Relaxed structures from a DFT study of Be on Zn's site at the I1 stacking fault on (0001) in ZnO (P63mc)

They can include metastable forms and reference structures, such as a clean host or a free molecule. Learned potentials proposed many of the starting structures, and made any amorphous part.

A guest at one site (BeO108Zn107), relaxed in r2SCAN:
216
Lattice="9.7068 -5.6042 0 0 11.2085 0 -1.6178 0.934 23.4646" pbc="T T T"
Zn 6.472 -0.001 0.004
Zn 8.089 2.802 0.001
Zn 6.471 5.604 0.003
Zn 1.617 8.405 0.003
Zn 4.852 8.405 0.001
O 8.085 -2.8 1.974
O 3.233 -0.004 1.977
O 6.47 -0.001 1.986
O 1.616 2.802 1.972
O 4.855 2.804 1.977
O 8.088 2.802 1.982
O -0.005 5.604 1.974
O 3.238 5.605 1.976
O 6.47 5.604 1.985
O 1.617 8.405 1.985
O 4.852 8.406 1.982
O 0 11.204 1.976
Zn 6.472 -3.735 2.615
Zn 1.616 -0.933 2.619
Zn 4.85 -0.935 2.616
Zn 8.09 -0.936 2.619
Zn -0.003 1.866 2.599
Zn 3.236 1.866 2.6
Zn 6.469 1.87 2.616
Zn 1.616 4.672 2.599
Zn 4.851 4.669 2.619
Zn 8.09 4.67 2.616
Zn -0.002 7.469 2.615
Zn 3.235 7.469 2.616
O 6.475 -3.732 4.597
O 1.617 -0.929 4.601
O 4.846 -0.933 4.598
O 8.093 -0.937 4.601
O -0.004 1.866 4.575
O 3.238 1.866 4.576
O 6.466 1.872 4.598
O 1.617 4.673 4.575
O 4.848 4.667 4.601
O 8.094 4.671 4.598
O -0.003 7.466 4.597
O 3.236 7.466 4.598
Zn 4.853 -2.803 5.226
Zn 8.099 -2.808 5.237
Zn 0 0.012 5.237
Zn 3.233 0.012 5.237
Zn 6.47 -0.001 5.218
Zn 1.617 2.802 5.193
Zn 4.841 2.797 5.237
Zn 8.088 2.802 5.226
Zn 0.009 5.597 5.237
Zn 3.224 5.597 5.237
Zn 6.47 5.604 5.218
Zn 1.617 8.406 5.218
O 4.853 -2.802 7.209
O 8.114 -2.815 7.22
O 0.002 0.029 7.22
O 3.232 0.029 7.22
O 6.472 -0.001 7.198
O 1.617 2.802 7.154
O 4.826 2.79 7.22
O 8.088 2.802 7.209
O 0.023 5.587 7.22
O 3.211 5.587 7.22
O 6.469 5.603 7.198
O 1.617 8.408 7.198
Zn 6.48 -3.735 7.828
Zn 1.617 -0.932 7.822
Zn 4.847 -0.927 7.828
Zn 8.09 -0.935 7.823
Zn 6.461 1.869 7.828
Zn 4.851 4.669 7.822
Zn 8.094 4.677 7.828
Zn 0.003 7.463 7.828
Zn 3.231 7.463 7.828
Zn 0.042 1.893 7.886
Zn 3.191 1.893 7.886
Zn 1.617 4.62 7.887
O 6.514 -3.719 9.806
O 4.817 -0.905 9.806
O 8.087 -0.933 9.796
O 6.428 1.886 9.806
O 4.855 4.671 9.796
O 8.126 4.699 9.806
O 0.006 7.426 9.806
O 3.229 7.426 9.806
O 1.618 10.272 9.796
O 0.219 1.995 9.876
O 3.016 1.995 9.876
O 1.618 4.417 9.876
Zn 4.853 -2.802 10.411
Zn 8.17 -2.806 10.416
Zn 6.467 0.002 10.422
Zn 0.037 0.072 10.416
Zn 3.198 0.072 10.416
Be 1.618 2.802 10.431
Zn 4.772 2.798 10.416
Zn 8.089 2.802 10.411
Zn 0.044 5.536 10.416
Zn 3.192 5.536 10.416
Zn 6.475 5.607 10.422
Zn 1.618 8.402 10.422
O 1.618 2.802 12.131
O 4.854 -2.802 12.393
O 8.101 -2.81 12.395
O -0.001 0.014 12.395
O 3.237 0.014 12.395
O 6.479 -0.005 12.401
O 4.842 2.794 12.395
O 8.089 2.802 12.393
O 0.013 5.598 12.395
O 3.223 5.598 12.395
O 6.464 5.599 12.401
O 1.618 8.415 12.401
Zn 3.239 -1.855 13.018
Zn 6.482 -1.877 13.019
Zn 4.863 0.928 13.028
Zn 8.102 0.93 13.019
Zn 1.618 0.987 12.96
Zn 0.046 3.709 12.96
Zn 3.19 3.709 12.96
Zn 6.461 3.727 13.018
Zn 1.618 6.549 13.028
Zn 4.841 6.534 13.019
Zn 8.08 6.533 13.028
Zn -0.002 9.353 13.019
O 1.618 0.954 14.947
O 0.017 3.726 14.947
O 3.218 3.726 14.947
O 8.089 -4.671 15.004
O 3.236 -1.865 14.998
O 6.475 -1.87 14.999
O 4.854 0.933 15.004
O 8.092 0.932 14.999
O 6.468 3.734 14.998
O 1.618 6.539 15.004
O 4.85 6.536 14.999
O 0 9.344 14.998
Zn 4.853 -2.802 15.626
Zn 8.103 -2.796 15.612
Zn 0.012 0.008 15.612
Zn 3.223 0.008 15.611
Zn 6.473 -0.001 15.628
Zn 1.618 2.802 15.633
Zn 4.84 2.808 15.611
Zn 8.089 2.802 15.626
Zn 0.002 5.589 15.612
Zn 3.234 5.589 15.612
Zn 6.47 5.603 15.628
Zn 1.618 8.408 15.628
O 4.853 -2.803 17.606
O 8.095 -2.8 17.595
O 0.005 0.003 17.595
O 3.23 0.003 17.594
O 6.471 -0.001 17.608
O 1.618 2.801 17.604
O 4.848 2.804 17.594
O 8.089 2.802 17.606
O 0.001 5.598 17.595
O 3.235 5.597 17.595
O 6.471 5.603 17.608
O 1.618 8.406 17.608
Zn 8.092 -4.67 18.229
Zn 3.236 -1.864 18.234
Zn 6.474 -1.871 18.233
Zn 1.618 0.933 18.242
Zn 4.85 0.935 18.228
Zn 8.093 0.932 18.233
Zn 0 3.736 18.241
Zn 3.236 3.736 18.242
Zn 6.468 3.733 18.234
Zn 1.618 6.535 18.229
Zn 4.85 6.536 18.233
Zn 0 9.344 18.233
O 8.089 -4.671 20.211
O 3.235 -1.867 20.215
O 6.471 -1.87 20.215
O 1.618 0.933 20.219
O 4.851 0.934 20.21
O 8.09 0.933 20.215
O 0 3.735 20.219
O 3.235 3.735 20.219
O 6.469 3.734 20.215
O 1.618 6.537 20.211
O 4.852 6.537 20.214
O -0.001 9.341 20.214
Zn 8.087 -2.805 20.848
Zn 6.469 0 20.844
Zn 8.089 2.802 20.847
Zn 0 5.605 20.848
Zn 3.235 5.605 20.849
Zn 6.47 5.603 20.846
Zn 1.617 8.406 20.846
Zn 4.852 8.405 20.847
Zn -0.002 11.207 20.849
Zn 3.237 -0.001 20.852
Zn 1.618 2.801 20.852
Zn 4.854 2.799 20.852
O 8.087 -2.804 22.829
O 3.237 -0.001 22.832
O 6.469 0 22.825
O 1.619 2.801 22.831
O 4.854 2.8 22.832
O 8.089 2.803 22.829
O 0 5.605 22.828
O 3.236 5.605 22.829
O 6.469 5.603 22.828
O 1.617 8.407 22.828
O 4.851 8.404 22.829
O -0.001 11.206 22.829
Zn 6.468 -1.867 23.459
Zn 1.617 0.931 23.461
Zn 8.086 0.934 23.459
Zn -0.001 3.736 23.457
Zn 3.237 3.737 23.461
Zn 1.619 6.539 23.46
Zn 8.088 6.536 23.461

A guest at one site (BeO108Zn107), relaxed in r2SCAN:
216
Lattice="9.7068 -5.6042 0 0 11.2085 0 -1.6178 0.934 23.4646" pbc="T T T"
O 8.088 -2.801 1.969
O 0 0 1.969
O 3.235 0 1.971
O 6.471 0.001 1.972
O 1.617 2.802 1.969
O 4.855 2.803 1.973
O 8.089 2.801 1.969
O -0.001 5.604 1.97
O 3.236 5.604 1.969
O 6.471 5.605 1.97
O 1.618 8.405 1.973
O 4.853 8.406 1.972
Zn 6.471 -3.736 2.605
Zn 1.617 -0.934 2.602
Zn 4.853 -0.934 2.603
Zn 8.089 -0.934 2.605
Zn -0.001 1.869 2.602
Zn 3.235 1.869 2.602
Zn 6.473 1.869 2.607
Zn 1.618 4.67 2.6
Zn 4.854 4.672 2.605
Zn 8.089 4.67 2.6
Zn -0.001 7.471 2.605
Zn 3.236 7.471 2.607
O 6.469 -3.735 4.587
O 1.617 -0.934 4.582
O 4.852 -0.933 4.582
O 8.087 -0.932 4.587
O -0.001 1.869 4.581
O 3.235 1.869 4.582
O 6.473 1.869 4.588
O 1.618 4.669 4.58
O 4.854 4.672 4.587
O 8.09 4.671 4.58
O -0.001 7.471 4.587
O 3.236 7.47 4.588
Zn 4.852 -2.798 5.22
Zn 8.09 -2.802 5.216
Zn 0 0.001 5.216
Zn 3.234 0.001 5.217
Zn 6.467 -0.001 5.22
Zn 1.617 2.802 5.216
Zn 4.852 2.802 5.216
Zn 8.09 2.807 5.22
Zn 0.003 5.601 5.219
Zn 3.232 5.601 5.22
Zn 6.475 5.604 5.219
Zn 1.617 8.408 5.216
O 4.848 -2.791 7.202
O 8.09 -2.803 7.196
O 0.004 0.003 7.194
O 3.231 0.003 7.195
O 6.459 -0.001 7.202
O 1.617 2.798 7.194
O 4.851 2.802 7.196
O 8.093 2.813 7.202
O 0.006 5.595 7.201
O 3.228 5.595 7.202
O 6.482 5.603 7.201
O 1.617 8.408 7.196
Zn 6.467 -3.732 7.821
Zn 1.617 -0.931 7.834
Zn 8.083 -0.932 7.821
Zn 0.002 1.867 7.834
Zn 3.233 1.867 7.834
Zn 6.474 1.872 7.82
Zn 4.858 4.672 7.82
Zn 0.001 7.467 7.82
Zn 3.234 7.468 7.82
Zn 4.838 -0.925 7.853
Zn 1.617 4.653 7.853
Zn 8.104 4.679 7.853
O 6.454 -3.723 9.799
O 4.81 -0.908 9.84
O 8.069 -0.926 9.799
O -0.005 1.871 9.811
O 3.24 1.871 9.811
O 6.487 1.881 9.799
O 1.617 4.621 9.84
O 4.872 4.679 9.799
O 8.132 4.696 9.84
O 0.002 7.452 9.799
O 3.232 7.452 9.799
O 1.617 10.269 9.811
Zn 8.078 -2.795 10.421
Zn 6.455 0.014 10.434
Zn 4.864 2.809 10.42
Zn 8.108 2.81 10.434
Zn -0.004 5.584 10.434
Zn 3.239 5.584 10.434
Zn 6.487 5.618 10.434
Zn 1.617 8.394 10.42
Zn 4.834 8.414 10.434
Zn 0.043 0.026 10.505
Zn 3.192 0.026 10.504
Zn 1.617 2.752 10.505
O 4.811 -2.775 12.418
O 8.082 -2.798 12.4
O 6.427 0.022 12.418
O 4.861 2.806 12.399
O 8.132 2.829 12.418
O 0.003 5.553 12.418
O 3.233 5.553 12.418
O 6.516 5.627 12.418
O 1.618 8.397 12.399
O 0.219 0.126 12.5
O 3.017 0.126 12.5
O 1.618 2.549 12.5
Zn 8.17 -4.666 13.03
Zn 6.462 -1.863 13.028
Zn 3.191 -1.801 13.03
Zn 4.773 0.938 13.03
Zn 8.089 0.933 13.023
Zn 0.036 3.663 13.03
Zn 3.2 3.663 13.03
Zn 6.482 3.741 13.028
Zn 1.618 6.526 13.028
Zn 4.854 6.538 13.023
Zn 0.045 9.407 13.03
Be 1.618 0.933 13.059
O 1.618 0.933 14.751
O 8.1 -4.668 15.002
O 3.228 -1.861 15.002
O 6.467 -1.866 15.003
O 4.843 0.937 15.002
O 8.09 0.933 15
O 0.003 3.724 15.003
O 3.234 3.724 15.002
O 6.476 3.738 15.002
O 1.618 6.532 15.002
O 4.854 6.537 15
O 0.009 9.347 15.002
Zn 8.083 -2.799 15.631
Zn 0.046 0.025 15.571
Zn 3.191 0.025 15.572
Zn 6.463 0.005 15.624
Zn 1.618 2.749 15.572
Zn 4.861 2.805 15.63
Zn 8.099 2.805 15.624
Zn 0 5.593 15.624
Zn 3.237 5.593 15.624
Zn 6.48 5.609 15.624
Zn 1.618 8.398 15.63
Zn 4.845 8.41 15.624
O 4.852 -2.801 17.604
O 8.09 -2.803 17.607
O 0.018 0.009 17.557
O 3.22 0.009 17.558
O 6.469 0 17.604
O 1.619 2.782 17.558
O 4.854 2.801 17.607
O 8.092 2.803 17.604
O 0.001 5.601 17.604
O 3.236 5.601 17.604
O 6.475 5.604 17.604
O 1.619 8.405 17.607
Zn 8.102 -4.677 18.218
Zn 3.235 -1.855 18.218
Zn 6.472 -1.868 18.234
Zn 1.619 0.933 18.241
Zn 4.842 0.927 18.218
Zn 8.09 0.933 18.232
Zn 0.012 3.728 18.218
Zn 3.225 3.728 18.218
Zn 6.472 3.736 18.234
Zn 1.619 6.537 18.234
Zn 4.854 6.538 18.232
Zn 0.002 9.353 18.218
O 8.095 -4.673 20.201
O 3.236 -1.863 20.201
O 6.472 -1.869 20.214
O 1.618 0.933 20.212
O 4.849 0.931 20.201
O 8.089 0.933 20.212
O 0.005 3.732 20.201
O 3.232 3.732 20.201
O 6.472 3.735 20.214
O 1.618 6.538 20.214
O 4.854 6.538 20.212
O 0.001 9.345 20.2
Zn 4.85 -2.801 20.839
Zn 8.092 -2.804 20.834
Zn 3.237 -0.001 20.848
Zn 6.469 0.002 20.839
Zn 1.619 2.803 20.847
Zn 4.851 2.8 20.835
Zn 8.093 2.803 20.839
Zn 0 5.6 20.839
Zn 3.237 5.6 20.839
Zn 6.475 5.606 20.839
Zn 1.618 8.409 20.835
Zn 0 11.207 20.847
O 4.852 -2.802 22.821
O 8.09 -2.803 22.817
O 0.001 -0.001 22.825
O 3.236 0 22.825
O 6.47 0.001 22.821
O 1.619 2.802 22.825
O 4.853 2.801 22.818
O 8.091 2.802 22.821
O 0 5.603 22.821
O 3.236 5.602 22.821
O 6.472 5.605 22.821
O 1.618 8.407 22.818
Zn 8.089 -4.669 23.454
Zn 6.471 -1.868 23.451
Zn 1.618 0.934 23.457
Zn 4.855 0.935 23.457
Zn -0.001 3.736 23.454
Zn 3.238 3.736 23.457
Zn 6.471 3.735 23.451
Zn -1.618 6.538 23.453
Zn 1.619 6.539 23.451
Zn 4.853 6.538 23.453
Zn 0.001 9.338 23.457
Zn 3.235 9.339 23.457

A guest at one site (BeO108Zn107), relaxed in r2SCAN:
216
Lattice="9.7068 -5.6042 0 0 11.2085 0 -1.6178 0.934 23.4646" pbc="T T T"
Zn 4.855 -2.8 0.008
Zn 8.091 -2.805 0.008
Zn 0.002 0.001 0.011
Zn 6.47 0.001 0.012
Zn 8.088 2.8 0.008
Zn 0.003 5.604 0.008
Zn 3.236 5.602 0.011
Zn 6.468 5.604 0.008
Zn 1.617 8.409 0.008
O 4.855 -2.796 1.99
O 8.094 -2.807 1.99
O 0.004 0.002 1.994
O 3.235 -0.003 1.969
O 6.467 0.002 1.995
O 1.615 2.803 1.968
O 4.856 2.803 1.969
O 8.084 2.797 1.99
O 0.006 5.602 1.99
O 3.235 5.599 1.994
O 6.465 5.602 1.99
O 1.616 8.413 1.99
Zn 6.471 -3.736 2.618
Zn 1.628 -0.927 2.629
Zn 4.843 -0.927 2.629
Zn 8.09 -0.935 2.609
Zn 0.011 1.873 2.629
Zn 3.235 1.868 2.589
Zn 6.46 1.873 2.629
Zn 1.619 4.657 2.629
Zn 4.852 4.658 2.63
Zn 8.088 4.67 2.609
Zn 0 7.472 2.618
Zn 3.235 7.473 2.609
O 6.471 -3.736 4.601
O 1.642 -0.917 4.613
O 4.829 -0.917 4.613
O 8.089 -0.934 4.589
O 0.027 1.88 4.613
O 3.235 1.868 4.551
O 6.444 1.88 4.613
O 1.62 4.64 4.613
O 4.851 4.641 4.613
O 8.089 4.67 4.589
O 0 7.472 4.601
O 3.235 7.472 4.589
Zn 4.85 -2.793 5.221
Zn 8.098 -2.804 5.221
Zn 0 0 5.211
Zn 6.471 0 5.211
Zn 8.079 2.8 5.221
Zn 0.006 5.597 5.221
Zn 3.235 5.604 5.211
Zn 6.465 5.597 5.221
Zn 1.621 8.415 5.221
Zn 3.235 0.049 5.282
Zn 1.66 2.777 5.283
Zn 4.811 2.777 5.282
O 4.848 -2.754 7.199
O 8.133 -2.822 7.199
O 6.478 -0.005 7.184
O 8.044 2.783 7.199
O 0.038 5.576 7.199
O 3.235 5.613 7.185
O 6.432 5.576 7.199
O 1.622 8.454 7.199
O -0.008 11.204 7.185
O 3.235 0.253 7.273
O 1.836 2.676 7.274
O 4.634 2.676 7.273
Zn 6.471 -3.736 7.802
Zn 1.654 -0.863 7.807
Zn 4.816 -0.864 7.807
Zn 8.096 -0.939 7.814
Zn 0.079 1.865 7.807
Be 3.235 1.868 7.83
Zn 6.391 1.864 7.807
Zn 1.66 4.603 7.807
Zn 4.81 4.603 7.807
Zn 8.081 4.666 7.814
Zn -0.001 7.472 7.802
Zn 3.235 7.481 7.814
O 3.235 1.868 9.525
O 6.471 -3.736 9.779
O 1.619 -0.922 9.78
O 4.852 -0.922 9.78
O 8.094 -0.937 9.788
O 0.011 1.864 9.78
O 6.46 1.864 9.78
O 1.627 4.663 9.78
O 4.844 4.663 9.78
O 8.083 4.667 9.788
O 0 7.472 9.779
O 3.235 7.479 9.788
Zn 3.235 0.052 10.348
Zn 1.663 2.776 10.348
Zn 4.808 2.776 10.348
Zn 4.856 -2.789 10.406
Zn 8.098 -2.811 10.406
Zn 6.477 -0.003 10.414
Zn 8.08 2.793 10.406
Zn 0.012 5.601 10.406
Zn 3.235 5.612 10.414
Zn 6.459 5.601 10.406
Zn 1.615 8.419 10.406
Zn -0.006 11.205 10.414
O 3.236 0.022 12.339
O 1.637 2.791 12.339
O 4.834 2.791 12.339
O 4.855 -2.793 12.391
O 8.096 -2.808 12.391
O 6.476 -0.002 12.396
O 8.083 2.797 12.391
O 0.008 5.601 12.391
O 3.236 5.61 12.396
O 6.463 5.601 12.391
O 1.616 8.415 12.391
O -0.004 11.206 12.396
Zn 6.48 -1.871 13.023
Zn 3.236 -1.844 12.999
Zn 1.618 0.934 13.008
Zn 4.854 0.934 13.008
Zn 8.096 0.929 13.023
Zn 0.021 3.724 12.999
Zn 3.236 3.737 13.008
Zn 6.451 3.724 12.999
Zn 1.62 6.547 13.023
Zn 4.852 6.547 13.023
Zn 8.082 6.533 13.023
Zn -0.008 9.337 13.023
O 3.236 -1.86 14.983
O 6.473 -1.868 15.002
O 1.62 0.935 14.988
O 4.852 0.935 14.987
O 8.091 0.933 15.002
O 0.007 3.732 14.984
O 3.236 3.734 14.988
O 6.465 3.732 14.983
O 1.619 6.54 15.003
O 4.853 6.541 15.002
O 8.088 6.537 15.003
O -0.002 9.34 15.002
Zn 4.85 -2.798 15.627
Zn 8.095 -2.801 15.626
Zn 0.002 0.001 15.628
Zn 3.236 0.002 15.629
Zn 6.47 0.001 15.627
Zn 1.621 2.801 15.628
Zn 4.852 2.801 15.629
Zn 8.083 2.803 15.627
Zn 0.002 5.599 15.626
Zn 3.236 5.602 15.628
Zn 6.469 5.599 15.626
Zn 1.622 8.411 15.626
O 4.852 -2.801 17.608
O 8.09 -2.802 17.608
O 0.001 0 17.609
O 3.237 0 17.608
O 6.471 0.001 17.608
O 1.619 2.802 17.608
O 4.854 2.802 17.608
O 8.087 2.803 17.608
O 0.001 5.603 17.608
O 3.237 5.603 17.609
O 6.471 5.602 17.607
O 1.62 8.409 17.607
Zn 3.236 -1.868 18.245
Zn 6.472 -1.868 18.24
Zn 1.618 0.933 18.242
Zn 4.855 0.934 18.243
Zn 8.089 0.934 18.24
Zn 0.001 3.736 18.241
Zn 3.237 3.737 18.242
Zn 6.471 3.736 18.245
Zn 1.618 6.54 18.238
Zn 4.855 6.539 18.24
Zn 8.088 6.537 18.238
Zn 0 9.339 18.24
O 6.47 -1.867 20.222
O 1.618 0.932 20.222
O 4.855 0.933 20.223
O 8.088 0.934 20.222
O -0.001 3.737 20.222
O 3.237 3.737 20.222
O 6.472 3.737 20.225
O 1.618 6.54 20.219
O 4.856 6.539 20.222
O 8.088 6.537 20.219
O 0.001 9.338 20.222
O 3.235 9.339 20.225
Zn 1.618 2.802 20.85
Zn 4.854 -2.802 20.858
Zn 8.088 -2.804 20.852
Zn 3.237 -0.001 20.855
Zn 6.472 0 20.86
Zn 4.855 2.801 20.855
Zn 8.09 2.802 20.858
Zn 0.001 5.606 20.852
Zn 3.236 5.607 20.852
Zn 6.472 5.605 20.86
Zn 1.618 8.406 20.86
Zn -0.002 11.207 20.852
O 4.854 -2.802 22.84
O 8.087 -2.805 22.832
O 3.239 -0.001 22.834
O 6.472 0 22.843
O 1.618 2.802 22.829
O 4.856 2.799 22.834
O 8.089 2.802 22.84
O 0.001 5.607 22.832
O 3.235 5.607 22.832
O 6.471 5.604 22.843
O 1.618 8.406 22.843
O -0.003 11.208 22.832
Zn 1.618 0.932 23.457
Zn -0.002 3.737 23.457
Zn 3.237 3.737 23.457

A guest at one site (BeO108Zn107), relaxed in r2SCAN:
216
Lattice="9.7068 -5.6042 0 0 11.2085 0 -1.6178 0.934 23.4646" pbc="T T T"
O 4.854 -2.801 1.963
O 8.09 -2.804 1.963
O 0.001 -0.001 1.96
O 3.236 -0.001 1.968
O 6.47 0 1.959
O 1.619 2.801 1.967
O 4.854 2.801 1.968
O 8.088 2.8 1.963
O 0.001 5.603 1.963
O 3.236 5.603 1.96
O 6.47 5.603 1.962
O 1.618 8.407 1.962
Zn 4.856 -0.935 2.599
Zn 8.088 -0.934 2.592
Zn -0.001 1.866 2.597
Zn 3.236 1.867 2.6
Zn 6.473 1.866 2.599
Zn 1.619 4.671 2.597
Zn 4.854 4.671 2.598
Zn 8.089 4.669 2.593
Zn 0 7.472 2.595
Zn 3.236 7.472 2.593
Zn 6.471 7.471 2.595
Zn 1.617 10.273 2.598
O 4.855 -0.935 4.579
O 8.087 -0.933 4.574
O 0 1.867 4.577
O 3.236 1.867 4.579
O 6.473 1.867 4.579
O 1.618 4.67 4.577
O 4.855 4.671 4.578
O 8.088 4.669 4.575
O 0 7.473 4.576
O 3.236 7.473 4.575
O 6.47 7.471 4.576
O 1.618 10.272 4.578
Zn 8.088 -2.802 5.206
Zn 3.236 -0.002 5.209
Zn 6.472 0 5.215
Zn 1.618 2.802 5.209
Zn 4.855 2.802 5.209
Zn 8.09 2.802 5.213
Zn -0.001 5.605 5.206
Zn 3.237 5.605 5.208
Zn 6.473 5.604 5.213
Zn 1.618 8.404 5.213
Zn 4.854 8.405 5.213
Zn 0 11.207 5.208
O 4.854 -2.803 7.195
O 8.088 -2.801 7.186
O 3.235 -0.002 7.189
O 6.469 0.001 7.197
O 1.618 2.802 7.189
O 4.855 2.804 7.189
O 8.09 2.802 7.195
O -0.002 5.604 7.186
O 3.238 5.604 7.188
O 6.474 5.606 7.196
O 1.618 8.403 7.195
O 0.001 11.206 7.188
Zn 6.474 -3.733 7.828
Zn 1.618 -0.935 7.823
Zn 4.85 -0.934 7.829
Zn 8.09 -0.935 7.824
Zn -0.002 1.867 7.817
Zn 3.238 1.867 7.817
Zn 6.469 1.871 7.829
Zn 1.618 4.673 7.817
Zn 4.854 4.67 7.823
Zn 8.093 4.671 7.829
Zn -0.001 7.468 7.828
Zn 3.237 7.469 7.829
O 6.478 -3.729 9.811
O 4.844 -0.932 9.811
O 8.088 -0.933 9.804
O -0.004 1.866 9.795
O 3.24 1.866 9.795
O 6.465 1.875 9.811
O 1.618 4.675 9.795
O 4.856 4.671 9.804
O 8.099 4.672 9.811
O -0.002 7.463 9.811
O 3.239 7.463 9.811
O 1.618 10.272 9.804
Zn 4.854 -2.802 10.439
Zn 0.01 0.006 10.45
Zn 3.226 0.006 10.45
Zn 6.469 0.002 10.43
Zn 1.618 2.802 10.412
Zn 4.844 2.808 10.45
Zn 8.09 2.802 10.439
Zn 3.236 5.593 10.45
Zn 6.475 5.606 10.43
Zn 1.618 8.403 10.43
Zn 8.1 -2.797 10.45
Zn 0.001 5.593 10.45
O 4.854 -2.802 12.428
O 8.116 -2.79 12.439
O 0.024 0.017 12.439
O 3.213 0.017 12.439
O 6.472 0 12.415
O 1.618 2.802 12.378
O 4.828 2.814 12.439
O 8.09 2.802 12.428
O 0.004 5.576 12.439
O 3.233 5.576 12.439
O 6.472 5.604 12.415
O 1.618 8.407 12.415
Zn 8.09 -4.67 13.039
Zn 3.233 -1.859 13.048
Zn 6.482 -1.87 13.048
Zn 4.854 0.934 13.039
Zn 8.096 0.927 13.048
Zn 6.462 3.734 13.048
Zn 1.618 6.538 13.039
Zn 4.847 6.531 13.048
Zn 0.004 9.35 13.048
Zn 1.618 0.983 13.109
Zn 0.043 3.712 13.109
Zn 3.194 3.712 13.109
O 6.516 -1.888 15.026
O 3.231 -1.82 15.026
O 4.861 0.93 15.012
O 8.128 0.906 15.026
O 6.428 3.717 15.026
O 1.618 6.546 15.012
O 4.815 6.51 15.026
O 8.083 6.534 15.012
O 0.006 9.388 15.026
O 1.618 1.186 15.1
O 0.219 3.61 15.1
O 3.018 3.61 15.1
Zn 4.854 -2.802 15.629
Zn 8.169 -2.805 15.635
Zn 6.479 -0.004 15.64
Zn 0.038 0.071 15.635
Zn 3.198 0.07 15.635
Zn 4.774 2.799 15.634
Zn 8.089 2.802 15.629
Zn 0.043 5.536 15.635
Zn 3.194 5.536 15.635
Zn 6.464 5.6 15.64
Zn 1.618 8.415 15.64
Be 1.618 2.802 15.657
O 1.618 2.802 17.352
O 4.854 -2.802 17.606
O 8.101 -2.805 17.608
O 0.004 0.011 17.608
O 3.233 0.011 17.608
O 6.476 -0.003 17.613
O 4.843 2.799 17.608
O 8.09 2.802 17.606
O 0.009 5.596 17.608
O 3.228 5.596 17.608
O 6.468 5.602 17.613
O 1.618 8.411 17.613
Zn 3.238 -1.858 18.231
Zn 6.48 -1.875 18.231
Zn 4.859 0.931 18.237
Zn 8.1 0.93 18.231
Zn 1.618 0.987 18.176
Zn 0.047 3.709 18.177
Zn 3.19 3.709 18.176
Zn 6.463 3.729 18.231
Zn 1.618 6.544 18.237
Zn 4.844 6.534 18.231
Zn 8.085 6.535 18.237
Zn -0.001 9.351 18.231
O 8.09 -4.671 20.213
O 3.236 -1.866 20.211
O 6.475 -1.87 20.211
O 4.853 0.934 20.213
O 8.092 0.931 20.211
O 1.618 0.953 20.163
O 0.018 3.726 20.163
O 3.219 3.726 20.163
O 6.469 3.734 20.211
O 1.618 6.537 20.213
O 4.851 6.536 20.211
O 0.001 9.343 20.211
Zn 4.854 -2.803 20.839
Zn 8.102 -2.797 20.824
Zn 0.012 0.008 20.824
Zn 3.224 0.008 20.824
Zn 6.472 -0.001 20.84
Zn 1.618 2.801 20.848
Zn 4.841 2.808 20.824
Zn 8.089 2.802 20.839
Zn 0.002 5.589 20.824
Zn 3.235 5.589 20.824
Zn 6.472 5.604 20.84
Zn 1.618 8.406 20.84
O 4.854 -2.803 22.819
O 8.095 -2.8 22.808
O 0.005 0.003 22.808
O 3.231 0.003 22.807
O 6.471 0 22.82
O 1.618 2.801 22.819
O 4.848 2.804 22.807
O 8.089 2.801 22.819
O 0.001 5.598 22.808
O 3.236 5.598 22.807
O 6.472 5.604 22.82
O 1.618 8.405 22.82
Zn 3.236 -1.865 23.446
Zn 6.475 -1.871 23.446
Zn -1.615 0.935 23.442
Zn 4.851 0.935 23.441
Zn 6.468 3.733 23.446
Zn -1.614 6.536 23.446
Zn 1.618 6.534 23.442
Zn 4.851 6.536 23.445
Zn 0 9.343 23.445
Zn 1.618 0.932 23.455
Zn 0 3.736 23.454
Zn 3.237 3.736 23.455
